Relaxed structures: CdPSe3 on Bi2Te3

In the stack, the two sheets are strained by up to about 3% to share a cell.

The stack (Bi18Cd8P8Se24Te27), relaxed in r2SCAN+rVV10:
85
Lattice="13.0797 0 0 -6.5399 11.3274 0 0 0 28.7141" pbc="T T F"
Te 0 0 6.992
Te 4.36 0 6.991
Te 8.72 0 6.992
Te -2.179 3.776 6.991
Te 2.18 3.775 6.992
Te 6.54 3.775 6.992
Te -4.36 7.552 6.992
Te 0 7.551 6.992
Te 4.36 7.552 6.991
Bi 0 2.518 8.717
Bi 4.361 2.518 8.719
Bi 8.718 2.516 8.72
Bi -2.179 6.293 8.719
Bi 2.179 6.293 8.72
Bi 6.54 6.293 8.719
Bi -4.36 10.067 8.718
Bi 0.001 10.068 8.719
Bi 4.36 10.068 8.718
Te 2.177 1.261 10.779
Te 6.544 1.262 10.775
Te 10.899 1.255 10.778
Te 0.004 5.037 10.776
Te 4.361 5.029 10.777
Te 8.715 5.035 10.777
Te -2.18 8.806 10.778
Te 2.176 8.812 10.776
Te 6.545 8.812 10.776
Bi -0.001 0.001 12.828
Bi 4.361 0 12.834
Bi -2.178 3.776 12.834
Bi 2.18 3.774 12.832
Bi 6.538 3.777 12.832
Bi -4.358 7.55 12.832
Bi -0.001 7.553 12.836
Bi 4.36 7.552 12.834
Bi 2.18 11.324 12.831
Te -0.012 2.521 14.566
Te 4.357 2.504 14.569
Te 8.736 2.523 14.554
Te -2.181 6.282 14.572
Te 2.194 6.303 14.559
Te 6.527 6.299 14.568
Te -4.345 10.078 14.552
Te -0.009 10.072 14.572
Te 4.357 10.055 14.563
Se 4.589 0.114 18.152
Se 11.137 0.126 18.178
Se 1.401 2.149 18.176
Se 7.913 2.139 18.188
Se -1.785 3.909 18.154
Se 4.758 3.925 18.165
Se 1.318 5.774 18.173
Se 7.883 5.77 18.172
Se -1.883 7.82 18.158
Se 4.659 7.815 18.153
Se -5.067 9.562 18.195
Se 1.493 9.574 18.153
P 0.305 3.941 18.813
P 6.848 3.948 18.817
P -2.962 9.611 18.812
P 3.583 9.61 18.808
Cd 0.307 0.171 19.888
Cd 6.846 0.168 19.885
Cd -2.961 5.833 19.883
Cd 3.58 5.836 19.884
Cd 3.58 2.058 19.999
Cd 10.122 2.059 20.001
Cd 0.31 7.724 19.999
Cd 6.849 7.722 20.001
P 0.308 3.944 21.072
P 6.849 3.948 21.076
P -2.961 9.611 21.072
P 3.582 9.611 21.07
Se 2.503 0.079 21.715
Se 9.041 0.076 21.712
Se -0.706 2.113 21.716
Se 5.831 2.117 21.714
Se 2.403 3.983 21.711
Se 8.944 3.979 21.714
Se -0.77 5.74 21.709
Se 5.773 5.745 21.714
Se -3.971 7.778 21.714
Se 2.566 7.778 21.709
Se -0.864 9.646 21.708
Se 5.674 9.644 21.715
